Relaxed structures from a DFT study of HBr adsorbed on amorphous SiO2 with 4.1 OH per nm²

They can include metastable forms and reference structures, such as a clean host or a free molecule. Learned potentials proposed many of the starting structures, and made any amorphous part.

A slab (BrH13O60Si29), relaxed in r2SCAN+rVV10 with the first 34 atoms held:
103
Lattice="12.0481 0 0 -0.1842 12.0409 0 0 0 28" pbc="T T F"
H 6.495 8.504 5
H 1.397 2.37 5.221
H 5.891 4.253 5.189
H 11.44 11.547 5.236
O 0.269 11.591 5.618
O 0.771 2.226 5.933
O 8.161 3.645 6.092
H 10.633 4.226 6.212
Si 6.606 3.958 6.436
Si 6.571 8.685 6.449
Si 0.771 0.764 6.654
O 7.192 10.182 6.744
H 2.94 4.14 6.884
Si 9.444 3.98 7.027
O 5.941 2.668 7.147
O 7.549 7.546 7.092
O 5.076 8.57 7.086
O 2.237 0.405 7.21
O 6.488 5.182 7.481
O 9.145 0.083 7.704
O 11.695 0.874 7.784
O 9.067 5.368 7.81
O 3.884 10.753 7.875
O 9.703 2.679 7.951
Si 7.654 6.183 7.968
Si 7.948 10.878 8
Si 3.326 0.06 8.346
Si 10.2 1.178 8.301
Si 4.285 9.267 8.312
O 8.806 9.659 8.647
O 2.967 8.441 8.835
O 6.863 11.426 9.101
O 5.329 9.28 9.562
O 2.308 11.819 9.685
Si 3.013 4.295 8.332
O 3.008 5.891 8.463
O 4.472 1.164 8.661
Si 5.365 2.516 8.667
O 4.384 3.748 8.987
O 1.807 3.592 9.16
O 7.317 6.417 9.535
Si 2.849 7.021 9.575
O 6.532 2.627 9.805
O 10.348 1.088 9.902
Si 9.201 9.469 10.213
O 1.408 6.786 10.287
O 10.692 9.979 10.49
O 11.733 3.264 10.559
O 4.134 7.03 10.578
Si 1.3 3.307 10.675
O 8.998 7.956 10.712
Si 7.11 11.487 10.705
O 9.051 3.175 10.776
Si 10.458 2.348 10.923
Si 4.96 8.403 10.912
O 7.959 0.863 11.044
Si 7.616 2.437 10.998
Si 7.651 7.083 10.963
Si 2.014 0.279 11.143
O 8.187 10.363 11.101
O 1.954 1.913 11.221
O 0.339 11.776 11.366
O 6.407 8.002 11.488
O 1.69 4.569 11.652
O 5.871 11.322 11.731
Si 1.179 6.119 11.754
Si 11.437 10.561 11.801
O 3.971 9.26 11.853
O 7.927 6.047 12.167
O 2.77 11.623 12.269
O 10.721 1.804 12.41
O 11.715 6.141 12.36
O 0.245 9.304 12.351
O 7.14 2.768 12.515
O 1.969 7.165 12.727
O 10.371 11.205 12.859
Si 3.373 10.279 12.961
Si 1.18 8.453 13.372
Si 5.957 11.278 13.382
Si 10.33 0.664 13.49
H 8.031 10.431 13.541
Si 8.23 6.475 13.719
O 9.697 7.19 13.735
O 8.769 0.946 13.832
Si 7.408 1.838 13.838
Si 11.192 6.618 13.844
O 2.29 9.497 13.887
O 7.139 10.271 13.871
O 4.577 10.684 13.941
O 6.241 0.738 13.95
H 7.035 8.358 14.142
O 7.107 7.416 14.358
O 0.152 7.764 14.427
O 8.332 5.118 14.622
O 11.257 0.742 14.797
H 7.544 3.758 14.949
O 11.076 5.35 14.859
H 9.219 4.97 14.996
O 7.373 2.798 15.145
H 11.838 4.909 15.238
H 10.959 1.294 15.536
H 8.552 2.632 16.207
Br 9.758 2.68 17.088

A slab (BrH13O60Si29), relaxed in r2SCAN+rVV10 with the first 34 atoms held:
103
Lattice="12.0481 0 0 -0.1842 12.0409 0 0 0 28" pbc="T T F"
H 6.495 8.504 5
H 1.397 2.37 5.221
H 5.891 4.253 5.189
H 11.44 11.547 5.236
O 0.269 11.591 5.618
O 0.771 2.226 5.933
O 8.161 3.645 6.092
H 10.633 4.226 6.212
Si 6.606 3.958 6.436
Si 6.571 8.685 6.449
Si 0.771 0.764 6.654
O 7.192 10.182 6.744
H 2.94 4.14 6.884
Si 9.444 3.98 7.027
O 5.941 2.668 7.147
O 7.549 7.546 7.092
O 5.076 8.57 7.086
O 2.237 0.405 7.21
O 6.488 5.182 7.481
O 9.145 0.083 7.704
O 11.695 0.874 7.784
O 9.067 5.368 7.81
O 3.884 10.753 7.875
O 9.703 2.679 7.951
Si 7.654 6.183 7.968
Si 7.948 10.878 8
Si 3.326 0.06 8.346
Si 10.2 1.178 8.301
Si 4.285 9.267 8.312
O 8.806 9.659 8.647
O 2.967 8.441 8.835
O 6.863 11.426 9.101
O 5.329 9.28 9.562
O 2.308 11.819 9.685
Si 3.011 4.291 8.33
O 2.995 5.886 8.468
O 4.471 1.165 8.66
Si 5.366 2.516 8.669
O 4.384 3.749 8.987
O 1.805 3.574 9.146
O 7.321 6.419 9.535
Si 2.845 7.022 9.575
O 6.531 2.622 9.81
O 10.356 1.099 9.903
Si 9.196 9.469 10.213
O 1.402 6.806 10.287
O 10.685 9.989 10.49
O 11.734 3.282 10.562
O 4.134 7.028 10.574
Si 1.305 3.31 10.668
O 8.998 7.958 10.715
Si 7.108 11.491 10.704
O 9.045 3.18 10.784
Si 10.457 2.367 10.914
Si 4.959 8.4 10.91
O 7.972 0.86 11.031
Si 7.61 2.433 11.01
Si 7.653 7.079 10.967
Si 2.013 0.281 11.142
O 8.182 10.362 11.104
O 1.948 1.912 11.216
O 0.335 11.78 11.374
O 6.407 7.997 11.49
O 1.711 4.581 11.62
Si 1.184 6.121 11.748
O 5.866 11.327 11.726
O 3.966 9.257 11.848
Si 11.438 10.558 11.799
O 7.937 6.043 12.166
O 0.242 9.302 12.348
O 2.764 11.621 12.269
O 10.731 1.817 12.405
O 11.722 6.133 12.357
O 7.131 2.748 12.523
O 1.973 7.165 12.726
O 10.368 11.198 12.87
Si 3.369 10.274 12.957
Si 10.283 0.671 13.437
Si 1.177 8.446 13.369
H 7.986 10.347 13.404
Si 5.951 11.273 13.379
Si 8.245 6.447 13.726
O 9.704 7.188 13.742
O 8.743 0.918 13.806
Si 11.195 6.601 13.845
O 7.134 10.252 13.845
Si 7.381 1.845 13.877
O 2.279 9.5 13.884
O 4.572 10.673 13.939
O 6.228 0.721 13.959
H 7.017 8.31 14.143
O 7.111 7.374 14.374
O 0.145 7.766 14.421
O 8.376 5.092 14.616
O 11.246 0.908 14.742
H 0.47 2.091 14.818
Br 1.53 3.088 14.866
H 11.856 4.72 14.938
H 9.288 4.933 14.919
O 11.105 5.331 14.854
H 7.573 3.691 15.068
O 7.335 2.749 15.186
H 11.114 0.378 15.532

A slab (BrH13O60Si29), relaxed in r2SCAN+rVV10 with the first 34 atoms held:
103
Lattice="12.0481 0 0 -0.1842 12.0409 0 0 0 28" pbc="T T F"
H 6.495 8.504 5
H 1.397 2.37 5.221
H 5.891 4.253 5.189
H 11.44 11.547 5.236
O 0.269 11.591 5.618
O 0.771 2.226 5.933
O 8.161 3.645 6.092
H 10.633 4.226 6.212
Si 6.606 3.958 6.436
Si 6.571 8.685 6.449
Si 0.771 0.764 6.654
O 7.192 10.182 6.744
H 2.94 4.14 6.884
Si 9.444 3.98 7.027
O 5.941 2.668 7.147
O 7.549 7.546 7.092
O 5.076 8.57 7.086
O 2.237 0.405 7.21
O 6.488 5.182 7.481
O 9.145 0.083 7.704
O 11.695 0.874 7.784
O 9.067 5.368 7.81
O 3.884 10.753 7.875
O 9.703 2.679 7.951
Si 7.654 6.183 7.968
Si 7.948 10.878 8
Si 3.326 0.06 8.346
Si 10.2 1.178 8.301
Si 4.285 9.267 8.312
O 8.806 9.659 8.647
O 2.967 8.441 8.835
O 6.863 11.426 9.101
O 5.329 9.28 9.562
O 2.308 11.819 9.685
Si 3.011 4.291 8.33
O 2.996 5.886 8.468
O 4.472 1.164 8.66
Si 5.366 2.516 8.669
O 4.384 3.748 8.987
O 1.804 3.574 9.146
O 7.32 6.419 9.535
Si 2.845 7.022 9.575
O 6.531 2.623 9.809
O 10.356 1.099 9.903
Si 9.196 9.469 10.214
O 1.402 6.805 10.286
O 10.684 9.99 10.493
O 11.734 3.282 10.563
O 4.134 7.027 10.574
Si 1.305 3.31 10.668
O 8.998 7.958 10.715
Si 7.107 11.491 10.704
O 9.045 3.179 10.785
Si 10.456 2.367 10.914
Si 4.959 8.399 10.91
O 7.971 0.86 11.031
Si 7.609 2.433 11.01
Si 7.653 7.079 10.966
Si 2.012 0.28 11.142
O 8.181 10.362 11.105
O 1.949 1.912 11.216
O 0.335 11.78 11.375
O 6.406 7.997 11.49
O 1.712 4.581 11.618
Si 1.184 6.12 11.747
O 5.865 11.326 11.726
O 3.965 9.256 11.847
Si 11.437 10.559 11.801
O 7.937 6.043 12.166
O 2.763 11.62 12.269
O 10.73 1.816 12.405
O 11.722 6.132 12.355
O 0.239 9.303 12.351
O 7.129 2.748 12.523
O 1.972 7.165 12.724
O 10.37 11.201 12.875
Si 3.367 10.273 12.958
Si 10.28 0.674 13.44
Si 1.176 8.445 13.369
H 7.986 10.351 13.41
Si 5.949 11.272 13.379
Si 8.244 6.446 13.726
O 9.704 7.184 13.742
O 8.738 0.916 13.804
Si 11.196 6.597 13.844
O 7.132 10.253 13.847
Si 7.377 1.845 13.877
O 2.278 9.498 13.885
O 4.57 10.672 13.939
O 6.224 0.721 13.958
H 7.016 8.311 14.142
O 7.111 7.375 14.373
O 0.146 7.761 14.421
O 8.372 5.09 14.616
O 11.235 0.919 14.75
H 0.473 2.083 14.815
O 11.106 5.324 14.849
Br 1.535 3.079 14.857
H 11.856 4.712 14.931
H 9.284 4.93 14.918
H 7.569 3.691 15.068
O 7.334 2.748 15.186
H 11.062 0.436 15.561

A slab (BrH13O60Si29), relaxed in r2SCAN+rVV10 with the first 34 atoms held:
103
Lattice="12.0481 0 0 -0.1842 12.0409 0 0 0 28" pbc="T T F"
H 6.495 8.504 5
H 1.397 2.37 5.221
H 5.891 4.253 5.189
H 11.44 11.547 5.236
O 0.269 11.591 5.618
O 0.771 2.226 5.933
O 8.161 3.645 6.092
H 10.633 4.226 6.212
Si 6.606 3.958 6.436
Si 6.571 8.685 6.449
Si 0.771 0.764 6.654
O 7.192 10.182 6.744
H 2.94 4.14 6.884
Si 9.444 3.98 7.027
O 5.941 2.668 7.147
O 7.549 7.546 7.092
O 5.076 8.57 7.086
O 2.237 0.405 7.21
O 6.488 5.182 7.481
O 9.145 0.083 7.704
O 11.695 0.874 7.784
O 9.067 5.368 7.81
O 3.884 10.753 7.875
O 9.703 2.679 7.951
Si 7.654 6.183 7.968
Si 7.948 10.878 8
Si 3.326 0.06 8.346
Si 10.2 1.178 8.301
Si 4.285 9.267 8.312
O 8.806 9.659 8.647
O 2.967 8.441 8.835
O 6.863 11.426 9.101
O 5.329 9.28 9.562
O 2.308 11.819 9.685
Si 3.017 4.296 8.329
O 3.014 5.893 8.45
O 4.471 1.165 8.661
Si 5.367 2.516 8.671
O 4.386 3.749 8.986
O 1.81 3.599 9.161
O 7.323 6.418 9.537
Si 2.853 7.017 9.567
O 6.528 2.625 9.814
O 10.354 1.096 9.902
Si 9.199 9.476 10.214
O 1.41 6.775 10.275
O 10.686 9.998 10.497
O 11.733 3.277 10.552
O 4.137 7.026 10.568
Si 1.301 3.312 10.673
O 9.002 7.963 10.713
Si 7.11 11.493 10.704
O 9.044 3.183 10.772
Si 10.453 2.365 10.913
Si 4.96 8.397 10.908
O 7.97 0.863 11.029
Si 7.612 2.436 11.012
Si 7.657 7.085 10.963
Si 2.016 0.283 11.142
O 8.182 10.363 11.103
O 1.953 1.916 11.219
O 0.339 11.785 11.375
O 6.407 7.994 11.492
O 1.69 4.569 11.657
Si 1.186 6.121 11.747
O 5.869 11.325 11.729
O 3.97 9.253 11.849
Si 11.433 10.573 11.809
O 7.955 6.058 12.171
O 2.774 11.623 12.266
O 10.721 1.829 12.404
O 11.721 6.141 12.36
O 0.234 9.314 12.359
O 7.15 2.751 12.529
O 1.965 7.185 12.706
O 10.376 11.214 12.884
Si 3.377 10.277 12.955
Si 1.18 8.46 13.366
Si 5.958 11.278 13.38
Si 10.312 0.693 13.469
H 8.024 10.432 13.507
Si 8.255 6.47 13.723
O 8.751 0.905 13.806
Si 11.206 6.614 13.845
O 9.713 7.2 13.763
Si 7.402 1.842 13.879
Br 4.639 5.234 13.903
O 2.286 9.506 13.884
O 7.141 10.256 13.854
O 4.582 10.669 13.937
O 6.236 0.726 13.958
H 7.058 8.377 14.113
H 5.474 6.361 14.218
O 7.114 7.432 14.342
O 0.16 7.767 14.428
O 11.269 0.953 14.749
O 8.33 5.141 14.65
O 11.107 5.337 14.855
H 11.854 4.749 14.984
H 9.227 4.944 14.964
H 7.507 3.696 15.071
O 7.375 2.738 15.195
H 11.19 0.386 15.517
